Relaxed structures from a DFT study of an adlayer of CH3C on Rh(111)

They can include metastable forms and reference structures, such as a clean host or a free molecule. Learned potentials proposed many of the starting structures, and made any amorphous part.

A slab (C2H3Rh64), relaxed in rev-vdW-DF2 with the first 32 atoms held:
69
Lattice="10.7803 0 0 -5.3901 9.336 0 0 0 22.5" pbc="T T F"
Rh 0 1.556 6
Rh 2.695 1.556 6
Rh 5.39 1.556 6
Rh 8.085 1.556 6
Rh -1.347 3.89 6
Rh 1.347 3.89 6
Rh 4.043 3.89 6
Rh 6.738 3.89 6
Rh -2.695 6.224 6
Rh 0 6.224 6
Rh 2.695 6.224 6
Rh 5.39 6.224 6
Rh -4.043 8.558 6
Rh -1.348 8.558 6
Rh 1.348 8.558 6
Rh 4.043 8.558 6
Rh 1.347 0.778 8.2
Rh 4.043 0.778 8.2
Rh 6.738 0.778 8.2
Rh 9.433 0.778 8.2
Rh 0 3.112 8.2
Rh 2.695 3.112 8.2
Rh 5.39 3.112 8.2
Rh 8.085 3.112 8.2
Rh -1.347 5.446 8.2
Rh 1.347 5.446 8.2
Rh 4.043 5.446 8.2
Rh 6.738 5.446 8.2
Rh -2.695 7.78 8.2
Rh 0 7.78 8.2
Rh 2.695 7.78 8.2
Rh 5.39 7.78 8.2
Rh 2.69 0.005 10.363
Rh 5.385 0.003 10.37
Rh 8.081 0 10.366
Rh 10.773 0.004 10.366
Rh -1.35 2.338 10.366
Rh 1.353 2.339 10.37
Rh 4.031 2.34 10.364
Rh 6.73 2.338 10.365
Rh 0.003 4.676 10.365
Rh 2.689 4.672 10.358
Rh 5.379 4.675 10.364
Rh 8.08 4.671 10.37
Rh -1.35 7.003 10.363
Rh 1.342 6.996 10.365
Rh 4.041 6.994 10.37
Rh 6.731 7.004 10.363
Rh 2.689 1.523 12.53
Rh -0.009 1.564 12.536
Rh 5.382 1.562 12.538
Rh 8.077 1.561 12.531
Rh -1.35 3.89 12.536
Rh 6.728 3.894 12.538
Rh -2.705 6.227 12.531
Rh 5.416 6.246 12.53
Rh -0.046 6.25 12.528
Rh -4.051 8.563 12.529
Rh -1.355 8.565 12.531
Rh 1.346 8.56 12.537
Rh 4.031 8.561 12.536
Rh 1.306 3.878 12.615
Rh 4.075 3.871 12.615
Rh 2.685 6.266 12.615
C 2.695 4.668 13.794
C 2.69 4.671 15.285
H 2.692 3.639 15.673
H 1.793 5.185 15.668
H 3.581 5.191 15.673

A slab (C2H3Rh64), relaxed in rev-vdW-DF2 with the first 32 atoms held:
69
Lattice="10.7803 0 0 -5.3901 9.336 0 0 0 22.5" pbc="T T F"
Rh 0 1.556 6
Rh 2.695 1.556 6
Rh 5.39 1.556 6
Rh 8.085 1.556 6
Rh -1.347 3.89 6
Rh 1.347 3.89 6
Rh 4.043 3.89 6
Rh 6.738 3.89 6
Rh -2.695 6.224 6
Rh 0 6.224 6
Rh 2.695 6.224 6
Rh 5.39 6.224 6
Rh -4.043 8.558 6
Rh -1.348 8.558 6
Rh 1.348 8.558 6
Rh 4.043 8.558 6
Rh 1.347 0.778 8.2
Rh 4.043 0.778 8.2
Rh 6.738 0.778 8.2
Rh 9.433 0.778 8.2
Rh 0 3.112 8.2
Rh 2.695 3.112 8.2
Rh 5.39 3.112 8.2
Rh 8.085 3.112 8.2
Rh -1.347 5.446 8.2
Rh 1.347 5.446 8.2
Rh 4.043 5.446 8.2
Rh 6.738 5.446 8.2
Rh -2.695 7.78 8.2
Rh 0 7.78 8.2
Rh 2.695 7.78 8.2
Rh 5.39 7.78 8.2
Rh 2.693 0.001 10.369
Rh 5.383 0.001 10.37
Rh 1.347 2.339 10.367
Rh 4.038 2.33 10.353
Rh 6.727 2.339 10.366
Rh 9.426 2.338 10.36
Rh 0 4.672 10.365
Rh 2.696 4.675 10.374
Rh 5.381 4.673 10.372
Rh 8.076 4.675 10.366
Rh -4.041 7.008 10.353
Rh -1.353 7.008 10.37
Rh 1.335 7.009 10.35
Rh 4.037 6.998 10.375
Rh 2.691 9.334 10.365
Rh 5.386 9.334 10.367
Rh 0 1.556 12.529
Rh 2.694 1.573 12.529
Rh 5.376 1.574 12.531
Rh 8.076 1.558 12.528
Rh -1.354 3.897 12.528
Rh 1.302 3.876 12.536
Rh 6.769 3.873 12.54
Rh -2.718 6.227 12.531
Rh 0.007 6.226 12.529
Rh -4.058 8.55 12.529
Rh -1.354 8.562 12.537
Rh 1.349 8.551 12.53
Rh 4.032 8.605 12.537
Rh 4.041 3.888 12.637
Rh 2.675 6.236 12.647
Rh 5.391 6.227 12.639
C 4.029 5.453 13.867
C 4.025 5.451 15.356
H 3.132 4.929 15.737
H 4.919 4.938 15.747
H 4.018 6.482 15.746

A slab (C8H12Rh64), relaxed in rev-vdW-DF2 with the first 32 atoms held:
84
Lattice="10.7803 0 0 -5.3901 9.336 0 0 0 22.5" pbc="T T F"
Rh 0 1.556 6
Rh 2.695 1.556 6
Rh 5.39 1.556 6
Rh 8.085 1.556 6
Rh -1.347 3.89 6
Rh 1.347 3.89 6
Rh 4.043 3.89 6
Rh 6.738 3.89 6
Rh -2.695 6.224 6
Rh 0 6.224 6
Rh 2.695 6.224 6
Rh 5.39 6.224 6
Rh -4.043 8.558 6
Rh -1.348 8.558 6
Rh 1.348 8.558 6
Rh 4.043 8.558 6
Rh 1.347 0.778 8.2
Rh 4.043 0.778 8.2
Rh 6.738 0.778 8.2
Rh 9.433 0.778 8.2
Rh 0 3.112 8.2
Rh 2.695 3.112 8.2
Rh 5.39 3.112 8.2
Rh 8.085 3.112 8.2
Rh -1.347 5.446 8.2
Rh 1.347 5.446 8.2
Rh 4.043 5.446 8.2
Rh 6.738 5.446 8.2
Rh -2.695 7.78 8.2
Rh 0 7.78 8.2
Rh 2.695 7.78 8.2
Rh 5.39 7.78 8.2
Rh 1.343 2.336 10.357
Rh 6.734 2.336 10.357
Rh -1.351 2.353 10.375
Rh 4.039 2.353 10.375
Rh 0.003 4.665 10.363
Rh 2.695 4.662 10.362
Rh 5.393 4.665 10.363
Rh 8.085 4.662 10.362
Rh -1.351 7.021 10.375
Rh 1.343 7.004 10.357
Rh 4.039 7.021 10.375
Rh 6.733 7.004 10.357
Rh -5.387 9.333 10.363
Rh -2.696 9.33 10.362
Rh 0.003 9.333 10.363
Rh 2.695 9.33 10.362
Rh -1.357 3.938 12.532
Rh 4.033 3.938 12.532
Rh -1.357 8.606 12.533
Rh 4.033 8.606 12.532
Rh -0.032 1.538 12.625
Rh 2.709 1.534 12.626
Rh 5.359 1.538 12.624
Rh 8.099 1.534 12.626
Rh 1.34 3.894 12.615
Rh 6.73 3.894 12.615
Rh -2.681 6.202 12.626
Rh -0.032 6.206 12.624
Rh 2.709 6.202 12.626
Rh 5.359 6.206 12.624
Rh -4.05 8.562 12.614
Rh 1.34 8.562 12.614
C 1.34 2.329 13.823
C 6.73 2.329 13.823
C 1.34 6.997 13.823
C 6.73 6.997 13.823
C 1.336 2.343 15.316
C 6.726 2.343 15.316
C 1.336 7.012 15.316
C 6.727 7.012 15.316
H 1.33 1.314 15.714
H 6.719 1.314 15.713
H 0.442 2.868 15.693
H 2.234 2.859 15.698
H 5.831 2.868 15.693
H 7.623 2.859 15.699
H 1.331 5.983 15.714
H 6.727 5.983 15.714
H -3.159 7.533 15.697
H 0.442 7.536 15.694
H 2.234 7.528 15.697
H 5.83 7.531 15.694

A slab (C8H12Rh64), relaxed in rev-vdW-DF2 with the first 32 atoms held:
84
Lattice="10.7803 0 0 -5.3901 9.336 0 0 0 22.5" pbc="T T F"
Rh 0 1.556 6
Rh 2.695 1.556 6
Rh 5.39 1.556 6
Rh 8.085 1.556 6
Rh -1.347 3.89 6
Rh 1.347 3.89 6
Rh 4.043 3.89 6
Rh 6.738 3.89 6
Rh -2.695 6.224 6
Rh 0 6.224 6
Rh 2.695 6.224 6
Rh 5.39 6.224 6
Rh -4.043 8.558 6
Rh -1.348 8.558 6
Rh 1.348 8.558 6
Rh 4.043 8.558 6
Rh 1.347 0.778 8.2
Rh 4.043 0.778 8.2
Rh 6.738 0.778 8.2
Rh 9.433 0.778 8.2
Rh 0 3.112 8.2
Rh 2.695 3.112 8.2
Rh 5.39 3.112 8.2
Rh 8.085 3.112 8.2
Rh -1.347 5.446 8.2
Rh 1.347 5.446 8.2
Rh 4.043 5.446 8.2
Rh 6.738 5.446 8.2
Rh -2.695 7.78 8.2
Rh 0 7.78 8.2
Rh 2.695 7.78 8.2
Rh 5.39 7.78 8.2
Rh 2.697 0 10.348
Rh 5.388 4.667 10.348
Rh 8.083 0.006 10.352
Rh 10.773 -0.001 10.37
Rh -1.346 2.336 10.353
Rh 1.351 2.339 10.366
Rh 4.032 2.334 10.372
Rh 6.736 2.345 10.367
Rh -2.693 4.664 10.37
Rh -0.001 4.668 10.37
Rh 2.689 4.673 10.352
Rh -4.044 7.011 10.373
Rh -1.351 7 10.351
Rh 1.34 7.002 10.36
Rh 4.046 6.999 10.378
Rh 0.004 9.329 10.379
Rh 2.679 1.508 12.537
Rh 6.685 3.935 12.54
Rh 1.392 8.58 12.538
Rh 8.042 1.544 12.615
Rh 0.015 1.578 12.625
Rh 5.381 1.558 12.55
Rh -1.361 3.9 12.61
Rh 1.342 3.886 12.61
Rh 4.07 3.88 12.611
Rh -2.703 6.2 12.63
Rh -0.005 6.233 12.606
Rh 2.655 6.246 12.629
Rh 5.416 6.24 12.641
Rh 4.023 8.531 12.645
Rh -4.077 8.588 12.639
Rh -1.364 8.597 12.617
C 9.41 2.334 13.816
C 2.703 4.663 13.815
C -1.35 7.017 13.82
C 5.38 7.789 13.886
C 9.393 2.356 15.309
C 2.688 4.642 15.308
C -1.327 7.02 15.313
C 5.38 7.789 15.377
H 9.345 1.33 15.711
H -0.477 2.845 15.697
H 8.511 2.909 15.675
H 2.655 3.603 15.677
H 3.597 5.119 15.711
H 1.806 5.182 15.693
H -1.353 5.987 15.702
H -0.411 7.513 15.682
H -2.196 7.569 15.714
H 6.163 7.115 15.765
H 4.405 7.448 15.766
H 5.572 8.803 15.765

A slab (C8H12Rh64), relaxed in rev-vdW-DF2 with the first 32 atoms held:
84
Lattice="10.7803 0 0 -5.3901 9.336 0 0 0 22.5" pbc="T T F"
Rh 0 1.556 6
Rh 2.695 1.556 6
Rh 5.39 1.556 6
Rh 8.085 1.556 6
Rh -1.347 3.89 6
Rh 1.347 3.89 6
Rh 4.043 3.89 6
Rh 6.738 3.89 6
Rh -2.695 6.224 6
Rh 0 6.224 6
Rh 2.695 6.224 6
Rh 5.39 6.224 6
Rh -4.043 8.558 6
Rh -1.348 8.558 6
Rh 1.348 8.558 6
Rh 4.043 8.558 6
Rh 1.347 0.778 8.2
Rh 4.043 0.778 8.2
Rh 6.738 0.778 8.2
Rh 9.433 0.778 8.2
Rh 0 3.112 8.2
Rh 2.695 3.112 8.2
Rh 5.39 3.112 8.2
Rh 8.085 3.112 8.2
Rh -1.347 5.446 8.2
Rh 1.347 5.446 8.2
Rh 4.043 5.446 8.2
Rh 6.738 5.446 8.2
Rh -2.695 7.78 8.2
Rh 0 7.78 8.2
Rh 2.695 7.78 8.2
Rh 5.39 7.78 8.2
Rh 1.343 2.349 10.366
Rh 4.035 2.338 10.361
Rh 6.734 2.349 10.367
Rh 9.425 2.338 10.361
Rh 0.014 4.66 10.369
Rh 2.68 4.664 10.366
Rh 5.404 4.66 10.369
Rh 8.07 4.664 10.367
Rh -1.352 7.017 10.367
Rh 1.34 7.006 10.361
Rh 4.039 7.017 10.366
Rh 6.73 7.006 10.361
Rh -2.681 9.328 10.369
Rh -0.015 9.332 10.367
Rh 2.709 9.328 10.369
Rh 5.375 9.332 10.366
Rh 1.336 3.897 12.511
Rh 6.726 3.897 12.511
Rh -1.359 8.565 12.511
Rh 4.031 8.565 12.511
Rh 0.013 1.549 12.626
Rh 2.658 1.547 12.625
Rh 5.403 1.549 12.626
Rh 8.048 1.547 12.625
Rh -1.358 3.927 12.625
Rh 4.032 3.927 12.625
Rh -2.682 6.217 12.626
Rh -0.037 6.215 12.625
Rh 2.708 6.216 12.626
Rh 5.353 6.215 12.625
Rh -4.053 8.595 12.624
Rh 1.337 8.595 12.625
C 4.029 2.342 13.825
C 9.42 2.341 13.825
C 1.335 7.01 13.825
C 6.725 7.01 13.825
C 4.021 2.347 15.318
C 9.412 2.346 15.318
C 1.33 7.015 15.318
C 6.717 7.016 15.318
H 4.025 1.315 15.707
H 9.412 1.313 15.707
H -0.476 2.865 15.707
H 3.121 2.86 15.698
H 4.911 2.87 15.707
H 8.514 2.862 15.698
H 1.312 5.983 15.708
H 6.718 5.984 15.708
H -3.171 7.536 15.707
H 0.442 7.547 15.699
H 2.232 7.518 15.706
H 5.819 7.532 15.698

A slab (C8H12Rh64), relaxed in rev-vdW-DF2 with the first 32 atoms held:
84
Lattice="10.7803 0 0 -5.3901 9.336 0 0 0 22.5" pbc="T T F"
Rh 0 1.556 6
Rh 2.695 1.556 6
Rh 5.39 1.556 6
Rh 8.085 1.556 6
Rh -1.347 3.89 6
Rh 1.347 3.89 6
Rh 4.043 3.89 6
Rh 6.738 3.89 6
Rh -2.695 6.224 6
Rh 0 6.224 6
Rh 2.695 6.224 6
Rh 5.39 6.224 6
Rh -4.043 8.558 6
Rh -1.348 8.558 6
Rh 1.348 8.558 6
Rh 4.043 8.558 6
Rh 1.347 0.778 8.2
Rh 4.043 0.778 8.2
Rh 6.738 0.778 8.2
Rh 9.433 0.778 8.2
Rh 0 3.112 8.2
Rh 2.695 3.112 8.2
Rh 5.39 3.112 8.2
Rh 8.085 3.112 8.2
Rh -1.347 5.446 8.2
Rh 1.347 5.446 8.2
Rh 4.043 5.446 8.2
Rh 6.738 5.446 8.2
Rh -2.695 7.78 8.2
Rh 0 7.78 8.2
Rh 2.695 7.78 8.2
Rh 5.39 7.78 8.2
Rh 5.384 4.677 10.348
Rh -1.349 2.346 10.374
Rh 1.339 2.338 10.351
Rh 4.036 2.346 10.365
Rh 6.739 2.339 10.373
Rh 0.013 4.664 10.359
Rh 2.69 4.666 10.37
Rh 8.081 4.667 10.37
Rh -1.351 7.012 10.372
Rh 1.342 6.999 10.361
Rh 4.039 7.016 10.376
Rh 6.737 7 10.358
Rh -2.703 9.33 10.362
Rh -0.005 9.332 10.359
Rh 2.704 9.32 10.353
Rh 5.391 9.33 10.363
Rh 5.347 1.542 12.542
Rh 4.083 3.916 12.537
Rh -1.354 8.593 12.525
Rh 4.023 8.618 12.527
Rh -0.007 1.527 12.63
Rh 2.726 1.539 12.617
Rh 8.086 1.552 12.644
Rh -1.384 3.912 12.641
Rh 1.336 3.893 12.606
Rh 6.716 3.862 12.646
Rh -2.688 6.238 12.628
Rh -0.043 6.199 12.618
Rh 2.711 6.203 12.62
Rh 5.358 6.206 12.617
Rh -4.058 8.565 12.614
Rh 1.333 8.609 12.614
C 1.36 2.321 13.816
C 1.342 7.014 13.797
C 6.717 7.007 13.826
C 8.058 3.108 13.884
C 1.375 2.338 15.309
C 1.331 7.023 15.292
C 6.698 7.033 15.319
C 8.055 3.093 15.375
H 1.33 1.311 15.709
H 2.299 2.815 15.679
H 0.512 2.904 15.698
H 1.332 5.992 15.683
H 6.621 6.01 15.724
H -3.162 7.498 15.71
H 0.431 7.54 15.668
H 2.221 7.546 15.68
H 5.831 7.611 15.681
H 8.88 2.469 15.757
H 7.106 2.677 15.755
H 8.177 4.113 15.776

A slab (C10H15Rh64), relaxed in rev-vdW-DF2 with the first 32 atoms held:
89
Lattice="10.7803 0 0 -5.3901 9.336 0 0 0 22.5" pbc="T T F"
Rh 0 1.556 6
Rh 2.695 1.556 6
Rh 5.39 1.556 6
Rh 8.085 1.556 6
Rh -1.347 3.89 6
Rh 1.347 3.89 6
Rh 4.043 3.89 6
Rh 6.738 3.89 6
Rh -2.695 6.224 6
Rh 0 6.224 6
Rh 2.695 6.224 6
Rh 5.39 6.224 6
Rh -4.043 8.558 6
Rh -1.348 8.558 6
Rh 1.348 8.558 6
Rh 4.043 8.558 6
Rh 1.347 0.778 8.2
Rh 4.043 0.778 8.2
Rh 6.738 0.778 8.2
Rh 9.433 0.778 8.2
Rh 0 3.112 8.2
Rh 2.695 3.112 8.2
Rh 5.39 3.112 8.2
Rh 8.085 3.112 8.2
Rh -1.347 5.446 8.2
Rh 1.347 5.446 8.2
Rh 4.043 5.446 8.2
Rh 6.738 5.446 8.2
Rh -2.695 7.78 8.2
Rh 0 7.78 8.2
Rh 2.695 7.78 8.2
Rh 5.39 7.78 8.2
Rh 10.776 -0.001 10.383
Rh -1.349 2.34 10.389
Rh 1.349 2.337 10.357
Rh 4.04 2.348 10.381
Rh 6.729 2.337 10.354
Rh -2.692 4.661 10.353
Rh 0.001 4.662 10.354
Rh 2.695 4.664 10.365
Rh 5.394 4.665 10.366
Rh -1.352 7.023 10.374
Rh 1.348 7.008 10.355
Rh 4.041 7.015 10.363
Rh 6.731 7.009 10.354
Rh -2.697 9.331 10.357
Rh 0.003 9.332 10.359
Rh 2.7 9.333 10.382
Rh 4.034 3.939 12.534
Rh -1.359 3.971 12.531
Rh -1.357 8.616 12.53
Rh 2.695 1.536 12.629
Rh 5.372 1.542 12.629
Rh 1.337 3.884 12.611
Rh 6.734 3.885 12.614
Rh -2.684 6.199 12.619
Rh -0.03 6.2 12.617
Rh 2.712 6.211 12.614
Rh 5.354 6.212 12.619
Rh -4.017 8.542 12.627
Rh 1.312 8.548 12.623
Rh 4.036 8.609 12.642
Rh -0.016 1.558 12.719
Rh 8.081 1.56 12.727
C 1.334 6.981 13.823
C 6.733 6.977 13.829
C 1.413 2.378 13.881
C 6.651 2.379 13.887
C 9.423 0.742 13.966
C 6.743 6.948 15.323
C 1.32 6.952 15.317
C 1.544 2.478 15.363
C 6.514 2.478 15.368
C 9.423 0.642 15.45
H 2.457 3.04 15.626
H 5.601 3.04 15.628
H 1.194 5.919 15.68
H 6.863 5.914 15.686
H 2.269 7.343 15.721
H 5.794 7.344 15.725
H -3.204 7.555 15.716
H 0.488 7.564 15.708
H 8.528 0.103 15.805
H 10.317 0.104 15.806
H 1.613 1.477 15.822
H 6.445 1.476 15.825
H 0.676 3.004 15.797
H 7.381 3.003 15.806
H 9.422 1.644 15.911

A slab (C10H15Rh64), relaxed in rev-vdW-DF2 with the first 32 atoms held:
89
Lattice="10.7803 0 0 -5.3901 9.336 0 0 0 22.5" pbc="T T F"
Rh 0 1.556 6
Rh 2.695 1.556 6
Rh 5.39 1.556 6
Rh 8.085 1.556 6
Rh -1.347 3.89 6
Rh 1.347 3.89 6
Rh 4.043 3.89 6
Rh 6.738 3.89 6
Rh -2.695 6.224 6
Rh 0 6.224 6
Rh 2.695 6.224 6
Rh 5.39 6.224 6
Rh -4.043 8.558 6
Rh -1.348 8.558 6
Rh 1.348 8.558 6
Rh 4.043 8.558 6
Rh 1.347 0.778 8.2
Rh 4.043 0.778 8.2
Rh 6.738 0.778 8.2
Rh 9.433 0.778 8.2
Rh 0 3.112 8.2
Rh 2.695 3.112 8.2
Rh 5.39 3.112 8.2
Rh 8.085 3.112 8.2
Rh -1.347 5.446 8.2
Rh 1.347 5.446 8.2
Rh 4.043 5.446 8.2
Rh 6.738 5.446 8.2
Rh -2.695 7.78 8.2
Rh 0 7.78 8.2
Rh 2.695 7.78 8.2
Rh 5.39 7.78 8.2
Rh 1.336 2.337 10.35
Rh 5.39 4.663 10.346
Rh 2.704 0.005 10.367
Rh 8.078 0.002 10.351
Rh -1.351 2.341 10.367
Rh 4.042 2.333 10.381
Rh 6.758 2.332 10.367
Rh -2.695 4.673 10.354
Rh 0 4.668 10.376
Rh 2.696 4.657 10.36
Rh -1.335 6.995 10.363
Rh 1.343 7.001 10.351
Rh 4.037 7.009 10.369
Rh 6.732 6.999 10.373
Rh -5.38 9.332 10.377
Rh -0.009 9.333 10.372
Rh 8.063 1.504 12.54
Rh 4.063 3.964 12.541
Rh -0.042 1.583 12.632
Rh 5.373 1.563 12.647
Rh -1.369 3.892 12.604
Rh 1.343 3.884 12.614
Rh 6.679 3.878 12.615
Rh -0.025 6.234 12.604
Rh 2.676 6.193 12.622
Rh 5.341 6.238 12.639
Rh -2.684 6.256 12.629
Rh -4.08 8.518 12.642
Rh -1.412 8.586 12.638
Rh 1.362 8.575 12.625
Rh 4.047 8.592 12.645
Rh 2.681 1.558 12.715
C 8.058 4.665 13.813
C 1.333 7 13.825
C 4.069 0.77 13.921
C 1.266 2.375 13.883
C 5.352 7.774 13.894
C 8.065 4.645 15.308
C 1.315 6.966 15.318
C 4.176 0.729 15.406
C 1.151 2.462 15.367
C 5.355 7.773 15.385
H 0.217 2.976 15.65
H 5.125 0.257 15.71
H 8.108 3.606 15.677
H 7.151 5.114 15.71
H -1.839 5.194 15.696
H 1.451 5.934 15.683
H 0.352 7.344 15.703
H 2.123 7.594 15.732
H 3.342 0.151 15.843
H 1.145 1.456 15.821
H 4.155 1.748 15.827
H 2.001 3.025 15.79
H 4.57 7.102 15.775
H 6.329 7.425 15.772
H 5.168 8.787 15.777

A slab (C10H15Rh64), relaxed in rev-vdW-DF2 with the first 32 atoms held:
89
Lattice="10.7803 0 0 -5.3901 9.336 0 0 0 22.5" pbc="T T F"
Rh 0 1.556 6
Rh 2.695 1.556 6
Rh 5.39 1.556 6
Rh 8.085 1.556 6
Rh -1.347 3.89 6
Rh 1.347 3.89 6
Rh 4.043 3.89 6
Rh 6.738 3.89 6
Rh -2.695 6.224 6
Rh 0 6.224 6
Rh 2.695 6.224 6
Rh 5.39 6.224 6
Rh -4.043 8.558 6
Rh -1.348 8.558 6
Rh 1.348 8.558 6
Rh 4.043 8.558 6
Rh 1.347 0.778 8.2
Rh 4.043 0.778 8.2
Rh 6.738 0.778 8.2
Rh 9.433 0.778 8.2
Rh 0 3.112 8.2
Rh 2.695 3.112 8.2
Rh 5.39 3.112 8.2
Rh 8.085 3.112 8.2
Rh -1.347 5.446 8.2
Rh 1.347 5.446 8.2
Rh 4.043 5.446 8.2
Rh 6.738 5.446 8.2
Rh -2.695 7.78 8.2
Rh 0 7.78 8.2
Rh 2.695 7.78 8.2
Rh 5.39 7.78 8.2
Rh 4.037 2.332 10.348
Rh -2.7 9.332 10.35
Rh 5.391 0.005 10.371
Rh 10.778 0 10.355
Rh -1.348 2.337 10.354
Rh 1.334 2.329 10.369
Rh 6.74 2.324 10.371
Rh 0.001 4.665 10.375
Rh 2.703 4.667 10.366
Rh 5.395 4.672 10.371
Rh 8.077 4.664 10.368
Rh -4.04 7.006 10.383
Rh -1.346 7.007 10.353
Rh 1.346 7.004 10.356
Rh 4.036 7.015 10.351
Rh 2.695 9.331 10.392
Rh 4.006 3.837 12.536
Rh 1.369 3.925 12.537
Rh -0.021 6.252 12.543
Rh -0.031 1.556 12.602
Rh 2.689 1.604 12.612
Rh 5.417 1.608 12.634
Rh -1.33 3.907 12.635
Rh 6.682 3.95 12.64
Rh -2.695 6.202 12.636
Rh 2.655 6.221 12.618
Rh -1.364 8.538 12.618
Rh 4.066 8.53 12.626
Rh -4.06 8.603 12.611
Rh 1.311 8.585 12.648
Rh 8.066 1.562 12.705
Rh 5.387 6.226 12.717
C 2.691 0.034 13.819
C 6.671 0.775 13.918
C -1.295 2.374 13.877
C 6.785 5.447 13.927
C 3.957 7.009 13.883
C 2.654 0.052 15.312
C 6.566 0.741 15.404
C -1.151 2.398 15.361
C 6.884 5.391 15.412
C 3.837 7.051 15.368
H -0.253 2.969 15.65
H 5.718 0.109 15.717
H 1.679 0.426 15.669
H 3.44 0.715 15.712
H 7.852 4.962 15.717
H 2.878 7.506 15.663
H -2.576 8.374 15.717
H 9.727 1.372 15.757
H 6.413 1.756 15.809
H 8.751 2.865 15.837
H 6.075 4.773 15.837
H 3.874 6.033 15.79
H 6.807 6.402 15.847
H 4.659 7.642 15.811
H 7.484 0.327 15.854

A slab (C10H15Rh64), relaxed in rev-vdW-DF2 with the first 32 atoms held:
89
Lattice="10.7803 0 0 -5.3901 9.336 0 0 0 22.5" pbc="T T F"
Rh 0 1.556 6
Rh 2.695 1.556 6
Rh 5.39 1.556 6
Rh 8.085 1.556 6
Rh -1.347 3.89 6
Rh 1.347 3.89 6
Rh 4.043 3.89 6
Rh 6.738 3.89 6
Rh -2.695 6.224 6
Rh 0 6.224 6
Rh 2.695 6.224 6
Rh 5.39 6.224 6
Rh -4.043 8.558 6
Rh -1.348 8.558 6
Rh 1.348 8.558 6
Rh 4.043 8.558 6
Rh 1.347 0.778 8.2
Rh 4.043 0.778 8.2
Rh 6.738 0.778 8.2
Rh 9.433 0.778 8.2
Rh 0 3.112 8.2
Rh 2.695 3.112 8.2
Rh 5.39 3.112 8.2
Rh 8.085 3.112 8.2
Rh -1.347 5.446 8.2
Rh 1.347 5.446 8.2
Rh 4.043 5.446 8.2
Rh 6.738 5.446 8.2
Rh -2.695 7.78 8.2
Rh 0 7.78 8.2
Rh 2.695 7.78 8.2
Rh 5.39 7.78 8.2
Rh 5.384 4.674 10.343
Rh -1.347 2.345 10.38
Rh 1.336 2.34 10.351
Rh 4.04 2.334 10.376
Rh 6.748 2.34 10.363
Rh -2.694 4.668 10.371
Rh 0.014 4.665 10.365
Rh 2.692 4.662 10.365
Rh -4.039 7.004 10.356
Rh -1.345 7.008 10.362
Rh 1.339 7.003 10.359
Rh 4.038 7.018 10.375
Rh -2.694 9.332 10.384
Rh -0.007 9.332 10.369
Rh 2.702 9.321 10.352
Rh 5.391 9.331 10.357
Rh 4.07 3.954 12.54
Rh 4.021 8.627 12.523
Rh 0.002 1.531 12.638
Rh 8.066 1.55 12.643
Rh 5.348 1.56 12.64
Rh -1.394 3.909 12.645
Rh 1.334 3.885 12.61
Rh 6.705 3.856 12.63
Rh -2.691 6.247 12.623
Rh -0.055 6.201 12.616
Rh 2.704 6.201 12.614
Rh 5.357 6.202 12.615
Rh -4.092 8.553 12.619
Rh -1.364 8.597 12.638
Rh 1.359 8.584 12.627
Rh 2.691 1.559 12.72
C 1.337 6.993 13.807
C 6.706 7 13.832
C 4.08 0.762 13.929
C 1.281 2.374 13.887
C 8.038 3.105 13.883
C 1.341 6.957 15.302
C 6.685 7.008 15.325
C 4.206 0.741 15.413
C 1.183 2.469 15.371
C 8.014 3.099 15.375
H 5.146 0.247 15.709
H 7.04 2.735 15.744
H 0.299 3.061 15.66
H 1.461 5.92 15.659
H 6.555 5.985 15.716
H -3.15 7.415 15.725
H 0.393 7.351 15.705
H 2.174 7.561 15.702
H 5.85 7.626 15.696
H 1.096 1.467 15.826
H 4.217 1.768 15.817
H 8.801 2.436 15.774
H 2.077 2.965 15.788
H 8.184 4.115 15.771
H 3.364 0.198 15.876
